Relaxed structures from a DFT study of interstitial H near the interface of SiO2 on Si0.75Ge0.25(001) strained to Si

They can include metastable forms and reference structures, such as a clean host or a free molecule. Learned potentials proposed many of the starting structures, and made any amorphous part.

A periodic cell (Ge20H7O69Si113, charge +1), relaxed in r2SCAN:
209
Lattice="10.8886 0 0 0 10.8886 0 0.5327 0.1803 30.2467" pbc="T T T"
O 2.819 8.214 0.118
O 8.357 2.695 0.208
O 0.204 0.05 0.308
Si 1.673 7.127 0.585
Si 3.935 9.315 0.634
Si 6.652 6.536 0.688
Si 9.924 9.865 0.669
Si 1.272 1.19 0.784
Si 7.295 1.557 0.753
Si 9.455 3.763 0.82
Si 4.428 4.186 0.761
Si 2.826 5.489 1.896
Si 8.234 5.385 2.002
Si 5.483 8.114 1.963
Si 0.127 8.208 1.957
Si 2.858 10.893 2.014
Si 5.707 2.734 2.056
Si 8.367 10.898 2.091
Si 0.109 2.66 2.161
Si 4.231 1.382 3.334
Si 1.532 4.091 3.332
Si 9.626 6.83 3.286
Si 6.94 9.468 3.299
Si 4.159 6.789 3.379
Si 1.497 9.518 3.388
Si 9.663 1.326 3.53
Si 6.986 4.063 3.486
Si 2.893 2.751 4.72
Ge 0.105 5.435 4.698
Si 8.306 8.168 4.709
Ge 5.566 10.844 4.71
Si 8.337 2.721 4.842
Ge 5.533 5.423 4.781
Si 2.849 8.171 4.751
Ge 0.139 10.822 4.839
Si 4.196 9.506 6.145
Ge 6.939 1.342 6.172
Ge 1.534 1.387 6.156
Si 4.19 4.057 6.182
Si 9.68 4.077 6.182
Ge 1.487 6.811 6.15
Ge 6.955 6.828 6.154
Si 9.62 9.472 6.183
Si 5.559 2.718 7.542
Si 2.85 5.426 7.546
Si 8.317 5.428 7.531
Si 10.992 8.149 7.547
Si 5.558 8.184 7.536
Si 2.873 10.876 7.531
Si 0.141 2.727 7.554
Si 8.301 10.854 7.559
Si 4.195 1.372 8.887
Si 9.646 1.363 8.907
Si 1.516 4.053 8.912
Si 6.959 4.061 8.888
Si 4.2 6.818 8.9
Si 9.649 6.788 8.902
Si 1.494 9.508 8.878
Si 6.925 9.515 8.912
Si 8.295 8.148 10.241
Si 2.889 2.728 10.283
Si 8.307 2.733 10.289
Ge 5.573 5.42 10.275
Ge 11.006 5.394 10.279
Si 2.855 8.19 10.272
Ge 5.532 10.897 10.278
Ge 11.007 10.854 10.286
Si 9.605 9.469 11.644
Ge 1.536 1.359 11.685
Ge 6.899 1.408 11.703
Si 4.226 4.06 11.696
Si 9.657 4.052 11.707
Ge 1.519 6.785 11.673
Ge 6.971 6.811 11.699
Si 4.167 9.554 11.684
Si 11.04 2.708 13.05
Si 10.94 8.096 13.004
Si 5.556 8.222 12.998
Si 8.23 10.817 12.986
Si 2.916 5.426 13.066
Si 8.334 5.417 13.099
Si 2.861 10.891 13.136
Si 5.545 2.774 13.161
Si 9.605 1.282 14.254
Si 1.419 9.42 14.314
Si 1.558 4.051 14.402
Si 4.267 6.878 14.374
Si 6.883 9.518 14.424
Si 6.978 4.125 14.51
Si 9.648 6.792 14.494
Si 4.19 1.409 14.555
Si 10.9 10.746 15.584
Si 8.375 2.644 15.71
Si 2.803 8.149 15.699
Ge 11.093 5.405 15.812
Ge 5.772 5.736 15.841
Si 8.277 8.215 15.798
Si 3.035 2.969 15.932
Ge 5.581 10.907 15.902
O 1.083 0.889 16.276
Si 10.085 3.612 16.979
Si 4.21 4.596 17.078
Si 1.815 6.567 17.123
Si 3.951 9.607 17.087
Si 9.423 9.752 17.094
Si 7.298 1.151 17.156
Si 0.823 2.002 17.427
O 2.331 2.619 17.432
Ge 6.94 7.179 17.491
O 3.029 5.597 17.646
O 8.37 10.895 17.651
H 3.022 10.534 17.791
O 5.018 3.966 18.342
H 9.669 3.979 18.345
O 1.107 7.206 18.44
O 9.998 8.962 18.413
O 6.798 1.996 18.46
Si 5.337 8.563 18.601
O 0.332 1.203 18.744
Si 6.325 3.405 19.101
O 7.556 4.468 19.118
O 9.591 6.415 19.19
Si 10.634 7.669 19.168
Si 8.009 6.022 19.361
O 5.929 9.867 19.431
O 4.766 7.538 19.761
Si 10.923 1.251 20.327
O 5.857 3.143 20.611
O 9.327 1.194 20.667
O 11.04 8.144 20.661
O 0.665 2.625 20.868
O 7.721 6.317 20.946
Si 5.625 10.441 20.92
O 4.637 0.826 20.973
O 0.696 10.795 20.96
O 3.254 3.01 21.208
Si 4.707 2.375 21.441
Si 4.559 7.705 21.364
O 7.025 10.925 21.539
O 1.591 4.992 21.619
Si 10.922 9.459 21.595
O 3.034 7.301 21.717
Si 8.583 0.278 21.789
Si 1.776 3.371 21.764
O 4.911 9.242 21.756
O 9.338 9.735 21.836
O 5.526 6.736 22.218
Si 7.012 6.138 22.393
Si 2.321 6.104 22.536
O 6.949 4.592 22.89
O 5.18 2.55 22.985
O 0.764 9.194 23.003
O 8.727 1.011 23.216
O 1.522 2.844 23.27
O 3.477 5.306 23.351
O 1.306 6.709 23.635
O 7.762 6.994 23.553
Si 6.172 3.515 23.826
H 1.958 3.274 24.012
Si 0.674 8.093 24.172
O 10.036 7.817 24.565
Si 8.101 1.245 24.672
O 7.18 2.573 24.665
O 5.304 4.338 24.927
Si 3.914 5.149 24.882
Si 8.589 7.248 24.913
O 7.235 10.818 25.123
O 2.708 4.28 25.54
O 1.451 8.629 25.467
O 4.104 6.576 25.608
O 9.355 1.53 25.651
O 8.728 5.827 25.709
O 7.893 8.346 25.894
O 5.417 8.883 25.953
Si 6.878 9.592 26.123
H 2.878 10.613 26.137
O 0.79 2.71 26.426
Si 4.561 7.701 26.669
Si 2.175 9.438 26.662
Si 10.162 2.264 26.832
Si 2.058 3.606 26.851
H 9.629 9.851 26.915
O 9.381 3.647 27.21
Si 9.043 5.232 27.173
O 3.261 8.401 27.323
O 3.209 2.707 27.545
O 6.901 10.247 27.62
O 5.408 4.235 27.776
O 10.268 6.082 27.834
O 5.45 6.915 27.82
O 1.095 9.923 27.772
O 1.679 4.784 27.878
O 10.293 1.146 28.012
Si 10.436 10.389 28.007
O 5.396 1.545 28.144
O 7.711 5.467 28.08
Si 4.593 2.925 28.319
Si 6.141 5.554 28.323
Si 6.177 0.254 28.752
Si 0.605 5.577 28.773
O 9.888 9.728 29.407
O 1.403 6.774 29.503
O 5.142 10.196 29.563
O 7.298 0.88 29.722
H 7.777 7.363 29.742
H 2.287 2.007 29.793
O 10.86 4.558 29.844
O 4.337 3.377 29.867
O 6.027 5.541 30.064

A periodic cell (Ge20H7O69Si113, charge +1), relaxed in r2SCAN:
209
Lattice="10.8886 0 0 0 10.8886 0 0.5327 0.1803 30.2467" pbc="T T T"
O 2.839 8.202 0.136
O 8.358 2.675 0.252
Si 4.394 4.189 0.625
Si 1.678 7.103 0.576
Si 1.282 1.245 0.689
Si 3.943 9.31 0.674
Si 9.468 3.784 0.829
Si 7.445 7.381 0.766
Si 9.115 9.119 0.801
Si 7.315 1.569 0.861
Si 2.825 5.451 1.871
Si 0.107 8.203 1.938
Si 2.817 0.03 1.979
Si 5.638 2.761 2.008
Si 8.325 5.517 1.951
Si 5.587 8.2 1.971
Si 0.076 2.608 2.159
Si 8.306 10.838 2.197
Si 4.207 1.392 3.326
Si 1.515 4.076 3.316
Si 4.21 6.784 3.289
Si 1.465 9.543 3.348
Si 7.004 4.125 3.365
Si 9.701 6.809 3.358
Si 9.654 1.303 3.547
Si 6.832 9.542 3.458
Si 2.882 2.763 4.711
Ge 5.542 5.424 4.737
Si 2.869 8.176 4.67
Si 8.305 8.177 4.72
Ge 5.496 0.031 4.814
Si 8.315 2.761 4.783
Ge 0.145 5.417 4.751
Ge 0.139 10.813 4.857
Ge 1.536 6.832 6.136
Ge 6.952 6.823 6.144
Ge 1.532 1.395 6.158
Ge 6.937 1.414 6.183
Si 4.197 4.072 6.162
Si 9.665 4.069 6.178
Si 4.146 9.503 6.158
Si 9.613 9.473 6.199
Si 2.873 5.444 7.543
Si 8.31 5.429 7.531
Si 5.546 8.186 7.524
Si 11.008 8.152 7.54
Si 2.846 10.876 7.55
Si 11.018 2.727 7.553
Si 5.554 2.757 7.558
Si 8.296 10.884 7.551
Si 4.192 1.381 8.882
Si 9.643 1.37 8.918
Si 1.516 4.067 8.895
Si 6.954 4.084 8.908
Si 4.208 6.828 8.912
Si 9.656 6.791 8.89
Si 1.477 9.514 8.898
Si 6.917 9.53 8.894
Si 8.297 8.162 10.225
Si 2.884 2.739 10.276
Si 8.304 2.744 10.296
Ge 5.576 5.439 10.296
Ge 11.008 5.401 10.276
Si 2.854 8.199 10.279
Ge 5.529 10.905 10.274
Ge 10.996 10.862 10.303
Ge 1.536 1.372 11.686
Ge 6.895 1.414 11.706
Si 4.22 4.068 11.698
Si 9.659 4.062 11.709
Ge 1.517 6.791 11.677
Ge 6.979 6.832 11.703
Si 9.596 9.473 11.651
Si 4.168 9.565 11.688
Si 10.939 8.103 13.009
Si 5.559 8.236 13.003
Si 8.225 10.823 12.992
Si 11.041 2.718 13.055
Si 2.913 5.432 13.073
Si 8.338 5.43 13.101
Si 2.861 10.903 13.139
Si 5.54 2.781 13.163
Si 9.606 1.288 14.256
Si 1.421 9.429 14.317
Si 1.557 4.058 14.413
Si 4.269 6.886 14.376
Si 6.881 9.528 14.434
Si 6.979 4.134 14.507
Si 9.65 6.8 14.502
Si 4.188 1.419 14.563
Si 10.9 10.752 15.589
Si 8.375 2.651 15.708
Si 2.807 8.159 15.704
Ge 11.093 5.412 15.822
Ge 5.771 5.74 15.844
Si 8.277 8.222 15.805
Si 3.029 2.974 15.947
Ge 5.581 10.918 15.91
O 1.079 0.895 16.287
Si 10.08 3.618 16.985
Si 4.21 4.603 17.087
Si 1.817 6.577 17.127
Si 3.956 9.615 17.098
Si 9.423 9.759 17.102
Si 7.3 1.161 17.158
Si 0.816 2.006 17.438
O 2.323 2.624 17.447
Ge 6.94 7.184 17.495
O 3.03 5.607 17.653
O 8.371 10.905 17.655
H 3.026 10.54 17.803
H 9.655 3.984 18.348
O 5.018 3.978 18.354
O 1.111 7.221 18.444
O 9.997 8.972 18.424
O 6.801 2.008 18.462
Si 5.343 8.57 18.612
O 11.207 1.201 18.753
Si 6.322 3.411 19.111
O 7.552 4.477 19.14
O 9.596 6.422 19.189
Si 10.636 7.678 19.173
Si 8.014 6.031 19.364
O 5.938 9.866 19.455
O 4.765 7.54 19.764
Si 10.924 1.247 20.339
O 5.851 3.131 20.617
O 9.333 1.192 20.704
O 11.043 8.144 20.669
O 0.67 2.623 20.869
O 7.736 6.34 20.949
Si 5.639 10.427 20.95
O 4.647 0.809 21.013
O 0.704 10.793 20.971
O 3.258 2.995 21.239
Si 4.566 7.688 21.369
Si 4.714 2.364 21.463
O 1.585 4.99 21.617
Si 10.936 9.455 21.61
O 7.037 10.913 21.576
O 3.038 7.294 21.724
Si 8.596 0.271 21.825
Si 1.774 3.369 21.772
O 4.936 9.217 21.78
O 9.355 9.73 21.868
O 5.52 6.691 22.206
Si 7.017 6.122 22.386
Si 2.324 6.095 22.537
O 6.996 4.567 22.861
O 5.205 2.547 23.003
O 0.787 9.185 23.016
O 8.745 0.993 23.262
O 1.499 2.849 23.277
O 3.469 5.269 23.335
O 7.728 6.977 23.57
O 1.335 6.706 23.658
Si 6.206 3.522 23.823
H 1.97 3.253 24.013
Si 0.669 8.079 24.179
O 10.025 7.779 24.513
Si 8.091 1.23 24.705
O 7.206 2.583 24.684
O 5.347 4.393 24.892
Si 3.92 5.136 24.866
Si 8.586 7.226 24.91
O 7.178 10.82 25.123
O 2.755 4.21 25.527
O 1.377 8.626 25.514
O 4.016 6.581 25.576
O 9.317 1.438 25.749
O 8.729 5.826 25.732
O 7.919 8.361 25.874
O 5.392 8.857 25.917
Si 6.852 9.553 26.078
H 2.712 10.657 26.245
O 0.792 2.667 26.384
Si 4.521 7.68 26.646
Si 2.082 9.421 26.721
Si 10.172 2.252 26.841
Si 2.077 3.542 26.825
O 9.379 3.626 27.195
Si 9 5.21 27.2
O 3.237 8.419 27.316
O 3.204 2.592 27.509
O 6.891 10.176 27.602
O 5.338 4.199 27.655
O 5.429 6.883 27.744
O 1.682 4.729 27.841
O 0.96 9.836 27.841
O 10.244 6.031 27.877
O 10.354 1.218 28.094
O 7.649 5.406 28.069
O 5.513 1.561 28.164
Si 4.59 2.9 28.272
Si 6.062 5.504 28.324
Si 6.156 0.195 28.692
Si 0.619 5.518 28.763
Si 10.974 10.787 28.81
O 1.42 6.723 29.487
O 9.698 9.967 29.469
H 8.312 11.015 29.463
O 7.506 0.712 29.636
H 7.701 7.387 29.566
O 5.155 10.239 29.602
O 4.309 3.259 29.822
O 10.913 4.463 29.826
H 2.334 2.319 29.898
O 5.793 5.42 29.933
O 0.939 0.295 30.115

A periodic cell (Ge20H7O69Si113, net moment 1 μB), relaxed in r2SCAN:
209
Lattice="10.8886 0 0 0 10.8886 0 0.5327 0.1803 30.2467" pbc="T T T"
O 2.82 8.206 0.156
O 8.333 2.717 0.25
Si 4.407 4.123 0.636
Si 1.662 7.111 0.598
Si 3.94 9.328 0.632
Si 1.283 1.293 0.716
Si 9.149 9.11 0.746
Si 7.255 1.572 0.762
Si 9.445 3.79 0.838
Si 7.456 7.387 0.761
Si 2.818 5.424 1.847
Si 5.585 8.213 1.944
Si 2.829 0.049 1.971
Si 8.323 5.533 1.969
Si 0.1 8.21 1.969
Si 5.687 2.777 2.052
Si 8.297 10.857 2.094
Si 0.053 2.624 2.182
Si 4.218 1.413 3.325
Si 1.506 4.084 3.322
Si 4.208 6.785 3.26
Si 1.473 9.562 3.345
Si 7.002 4.159 3.398
Si 9.703 6.814 3.377
Si 6.857 9.561 3.408
Si 9.618 1.287 3.518
Si 2.88 2.769 4.711
Ge 5.536 5.455 4.744
Si 2.874 8.181 4.654
Si 8.3 8.196 4.711
Ge 5.511 0.032 4.789
Si 8.315 2.764 4.78
Ge 0.143 5.421 4.763
Ge 0.127 10.83 4.841
Ge 1.539 6.844 6.132
Ge 6.947 6.848 6.146
Si 4.157 9.509 6.141
Ge 1.523 1.404 6.151
Ge 6.933 1.419 6.177
Si 4.194 4.087 6.158
Si 9.665 4.067 6.18
Si 9.612 9.486 6.192
Si 8.305 5.438 7.522
Si 2.871 5.455 7.542
Si 5.546 8.202 7.529
Si 11.006 8.162 7.533
Si 2.847 10.881 7.532
Si 8.294 10.894 7.547
Si 11.017 2.733 7.559
Si 5.55 2.765 7.551
Si 4.187 1.389 8.873
Si 9.64 1.377 8.919
Si 1.515 4.077 8.896
Si 6.951 4.092 8.902
Si 4.206 6.838 8.912
Si 9.653 6.799 8.883
Si 1.479 9.523 8.89
Si 6.917 9.543 8.896
Si 8.296 8.17 10.222
Si 2.883 2.746 10.273
Si 8.3 2.753 10.295
Ge 5.573 5.446 10.294
Ge 11.004 5.41 10.274
Si 2.85 8.207 10.278
Ge 5.525 10.917 10.273
Ge 10.996 10.867 10.299
Si 9.595 9.48 11.649
Ge 1.533 1.379 11.684
Ge 6.891 1.423 11.707
Si 4.218 4.075 11.697
Si 9.656 4.07 11.708
Ge 1.513 6.799 11.677
Ge 6.977 6.839 11.701
Si 4.165 9.574 11.686
Si 10.935 8.11 13.012
Si 5.555 8.243 13.002
Si 8.223 10.83 12.991
Si 11.038 2.725 13.053
Si 2.91 5.439 13.073
Si 8.334 5.438 13.101
Si 2.857 10.911 13.139
Si 5.535 2.789 13.166
Si 9.605 1.294 14.257
Si 1.417 9.438 14.32
Si 1.553 4.064 14.414
Si 4.266 6.893 14.377
Si 6.878 9.534 14.434
Si 6.975 4.141 14.509
Si 9.645 6.806 14.505
Si 4.182 1.426 14.566
Si 10.895 10.757 15.594
Si 8.372 2.657 15.708
Si 2.802 8.166 15.707
Ge 11.088 5.417 15.824
Ge 5.766 5.746 15.847
Si 8.269 8.225 15.81
Ge 5.577 10.923 15.911
Si 3.022 2.979 15.95
O 1.07 0.893 16.307
Si 10.075 3.622 16.989
Si 4.204 4.609 17.087
Si 1.812 6.582 17.129
Si 3.954 9.619 17.101
Si 9.416 9.761 17.103
Si 7.296 1.167 17.158
Si 0.808 2.011 17.453
O 2.316 2.63 17.452
Ge 6.934 7.186 17.505
O 3.025 5.613 17.657
O 8.367 10.911 17.658
H 3.024 10.545 17.806
O 5.014 3.985 18.354
H 9.646 3.991 18.35
O 1.103 7.224 18.448
O 9.992 8.976 18.427
O 6.798 2.015 18.461
Si 5.337 8.573 18.62
O 11.203 1.215 18.774
Si 6.315 3.415 19.115
O 7.545 4.481 19.151
O 9.589 6.427 19.197
Si 10.63 7.683 19.179
Si 8.007 6.035 19.381
O 5.934 9.866 19.464
O 4.752 7.544 19.768
Si 10.914 1.252 20.36
O 5.838 3.127 20.616
O 9.322 1.193 20.719
O 11.039 8.149 20.673
O 0.658 2.625 20.898
O 4.635 0.808 21.012
O 7.737 6.338 20.967
Si 5.631 10.428 20.959
O 0.692 10.794 20.987
O 3.246 2.996 21.233
Si 4.557 7.686 21.376
Si 4.701 2.363 21.465
O 1.575 4.991 21.638
Si 10.922 9.453 21.624
O 7.026 10.921 21.584
O 3.031 7.289 21.731
Si 8.585 0.27 21.843
Si 1.771 3.37 21.792
O 4.926 9.216 21.784
O 9.338 9.725 21.863
O 5.515 6.688 22.202
Si 7.01 6.117 22.404
Si 2.32 6.095 22.559
O 6.981 4.557 22.861
O 5.189 2.544 23.001
O 0.765 9.181 23.03
O 8.743 0.981 23.279
O 1.516 2.841 23.295
O 3.466 5.263 23.346
O 7.709 6.965 23.595
O 1.335 6.713 23.674
Si 6.195 3.511 23.829
H 1.969 3.25 24.04
Si 0.653 8.079 24.203
O 10.008 7.755 24.51
Si 8.09 1.221 24.729
O 7.192 2.566 24.676
O 5.339 4.382 24.895
Si 3.918 5.137 24.882
Si 8.571 7.213 24.94
O 7.198 10.805 25.146
O 2.747 4.224 25.545
O 1.349 8.63 25.536
O 4.042 6.593 25.556
O 8.719 5.808 25.748
O 9.316 1.474 25.752
O 7.916 8.344 25.907
O 5.42 8.858 25.949
H 2.835 10.604 26.078
Si 6.875 9.566 26.151
O 0.757 2.711 26.39
H 9.81 9.861 26.447
Si 4.54 7.678 26.652
Si 2.151 9.453 26.675
Si 2.035 3.587 26.848
Si 10.157 2.256 26.879
O 9.359 3.626 27.238
Si 8.969 5.203 27.23
O 3.247 8.41 27.298
O 3.118 2.638 27.575
O 6.924 10.196 27.65
O 5.291 4.172 27.654
O 1.631 4.806 27.82
O 5.406 6.853 27.757
O 1.133 9.989 27.816
O 10.183 6.053 27.921
O 5.373 1.465 27.97
O 10.356 1.209 28.107
O 7.605 5.381 28.07
Si 4.57 2.839 28.251
Si 6.021 5.466 28.332
Si 6.156 0.251 28.72
Si 0.579 5.557 28.786
Si 11.024 10.788 28.809
O 9.918 9.758 29.411
O 1.379 6.761 29.509
O 5.104 10.216 29.538
H 7.705 7.337 29.572
O 7.227 0.954 29.698
O 4.42 3.134 29.839
O 10.914 4.483 29.851
O 5.759 5.387 29.938
H 2.342 2.411 29.968
O 0.936 0.367 30.13

A periodic cell (Ge20H7O69Si113, net moment 1 μB), relaxed in r2SCAN:
209
Lattice="10.8886 0 0 0 10.8886 0 0.5327 0.1803 30.2467" pbc="T T T"
O 2.842 8.192 0.146
O 8.369 2.709 0.234
O 0.178 0.032 0.369
Si 4.374 4.13 0.645
Si 1.686 7.102 0.597
Si 3.958 9.303 0.648
Si 7.275 1.582 0.743
Si 9.896 9.834 0.703
Si 1.258 1.176 0.804
Si 9.487 3.763 0.833
Si 7.281 7.147 0.857
Si 2.832 5.439 1.875
Si 5.687 2.768 2.023
Si 8.34 5.448 2.01
Si 0.147 8.198 1.975
Si 5.56 8.182 1.983
Si 2.878 10.898 2.016
Si 8.338 0.017 2.088
Si 0.122 2.66 2.193
Si 4.258 1.4 3.334
Si 4.203 6.777 3.314
Si 9.702 6.819 3.35
Si 1.541 4.106 3.357
Si 7.005 4.103 3.424
Si 1.521 9.522 3.387
Si 6.923 9.533 3.362
Si 9.654 1.325 3.528
Si 2.913 2.76 4.72
Si 2.9 8.167 4.72
Si 8.328 8.187 4.708
Si 8.342 2.758 4.816
Ge 0.16 5.448 4.763
Ge 5.559 5.436 4.757
Ge 0.149 10.825 4.833
Ge 5.577 10.902 4.765
Ge 6.973 6.841 6.145
Si 4.211 9.515 6.147
Ge 1.546 1.395 6.15
Ge 6.965 1.395 6.192
Si 4.219 4.074 6.173
Si 9.692 4.084 6.187
Ge 1.551 6.835 6.168
Si 9.639 9.481 6.19
Si 8.33 5.44 7.532
Si 0.134 8.163 7.549
Si 5.577 8.195 7.536
Si 2.881 10.88 7.531
Si 0.154 2.732 7.555
Si 5.579 2.75 7.557
Si 2.892 5.439 7.557
Si 8.323 10.877 7.559
Si 4.21 1.384 8.881
Si 9.666 1.373 8.917
Si 1.536 4.064 8.906
Si 6.976 4.085 8.903
Si 4.23 6.832 8.914
Si 9.671 6.799 8.896
Si 1.509 9.522 8.89
Si 6.944 9.531 8.908
Si 8.315 8.162 10.237
Si 2.904 2.737 10.282
Si 8.324 2.746 10.295
Ge 5.595 5.438 10.295
Ge 11.024 5.403 10.277
Si 2.873 8.201 10.278
Ge 5.546 10.908 10.275
Ge 11.023 10.864 10.298
Ge 1.553 1.371 11.69
Ge 6.911 1.417 11.705
Si 4.239 4.07 11.7
Si 9.675 4.064 11.71
Ge 1.533 6.793 11.676
Ge 6.994 6.829 11.707
Si 9.619 9.478 11.65
Si 4.184 9.567 11.688
Si 10.954 8.102 13.009
Si 5.571 8.235 13.003
Si 8.242 10.824 12.99
Si 11.055 2.718 13.055
Si 2.928 5.432 13.072
Si 8.352 5.428 13.103
Si 2.876 10.902 13.141
Si 5.555 2.781 13.165
Si 9.619 1.29 14.256
Si 1.432 9.429 14.317
Si 1.569 4.058 14.412
Si 4.279 6.887 14.376
Si 6.895 9.527 14.43
Si 6.992 4.133 14.509
Si 9.663 6.8 14.502
Si 4.201 1.419 14.564
Si 10.91 10.751 15.586
Si 8.387 2.65 15.709
Si 2.812 8.156 15.703
Ge 11.103 5.41 15.822
Ge 5.781 5.74 15.842
Si 8.285 8.218 15.805
Si 3.039 2.972 15.946
Ge 5.592 10.914 15.907
O 1.09 0.892 16.288
Si 10.091 3.616 16.986
Si 4.218 4.603 17.08
Si 1.824 6.573 17.129
Si 3.964 9.61 17.091
Si 9.432 9.755 17.097
Si 7.31 1.157 17.156
Si 0.824 2.003 17.439
O 2.332 2.621 17.447
Ge 6.948 7.179 17.498
O 3.04 5.606 17.654
O 8.381 10.901 17.655
H 3.037 10.536 17.801
O 5.03 3.976 18.344
H 9.667 3.982 18.35
O 1.114 7.21 18.449
O 10.006 8.965 18.418
O 6.811 2.005 18.459
Si 5.344 8.562 18.605
O 11.21 1.195 18.749
Si 6.329 3.407 19.107
O 7.559 4.472 19.145
O 9.595 6.418 19.196
Si 10.638 7.672 19.174
Si 8.013 6.028 19.376
O 5.931 9.863 19.441
O 4.766 7.534 19.758
Si 10.906 1.247 20.333
O 5.844 3.122 20.606
O 9.312 1.191 20.678
O 11.04 8.145 20.667
O 0.645 2.627 20.86
Si 5.615 10.433 20.93
O 4.618 0.812 20.976
O 7.731 6.333 20.96
O 0.68 10.795 20.974
O 3.235 3.001 21.177
Si 4.684 2.366 21.433
Si 4.555 7.691 21.363
O 1.572 4.993 21.589
Si 10.906 9.455 21.607
O 7.009 10.93 21.551
Si 1.763 3.373 21.748
O 3.027 7.293 21.705
Si 8.57 0.273 21.803
O 4.909 9.227 21.76
O 9.319 9.726 21.827
O 5.517 6.712 22.208
Si 7.005 6.121 22.4
Si 2.305 6.096 22.519
O 6.951 4.561 22.85
O 5.145 2.552 22.976
O 0.736 9.189 23.019
O 8.721 0.989 23.234
O 1.516 2.845 23.251
O 3.448 5.271 23.319
O 1.294 6.704 23.616
O 7.728 6.955 23.586
Si 6.157 3.511 23.807
H 1.959 3.261 23.999
Si 0.647 8.072 24.178
O 10.01 7.769 24.543
O 7.15 2.556 24.643
Si 8.067 1.226 24.684
O 5.307 4.375 24.882
Si 3.892 5.14 24.858
Si 8.567 7.218 24.944
O 7.195 10.8 25.116
O 2.713 4.234 25.513
O 4.031 6.593 25.536
O 1.403 8.604 25.483
O 9.301 1.513 25.679
O 8.71 5.816 25.761
O 7.892 8.347 25.896
O 5.404 8.857 25.941
Si 6.856 9.573 26.131
H 2.852 10.585 26.098
O 0.726 2.733 26.371
Si 4.535 7.666 26.64
Si 2.159 9.421 26.659
Si 10.126 2.263 26.842
Si 2.009 3.599 26.822
H 9.636 9.854 26.929
O 9.337 3.627 27.244
Si 8.96 5.207 27.241
O 3.247 8.384 27.304
O 3.092 2.649 27.542
O 6.899 10.226 27.623
O 5.287 4.144 27.674
O 5.404 6.833 27.736
O 1.622 4.824 27.793
O 1.101 9.923 27.779
O 10.174 6.055 27.935
O 10.307 1.147 28.016
O 5.316 1.464 28.05
Si 10.442 10.39 28.023
O 7.597 5.383 28.086
Si 4.511 2.844 28.28
Si 6.01 5.45 28.329
Si 6.154 0.252 28.734
Si 0.585 5.562 28.783
O 9.893 9.731 29.417
O 1.398 6.754 29.512
H 7.84 7.394 29.625
O 5.152 10.184 29.572
O 7.256 0.955 29.679
H 2.215 1.975 29.787
O 10.938 4.482 29.849
O 4.278 3.185 29.855
O 5.737 5.378 29.934
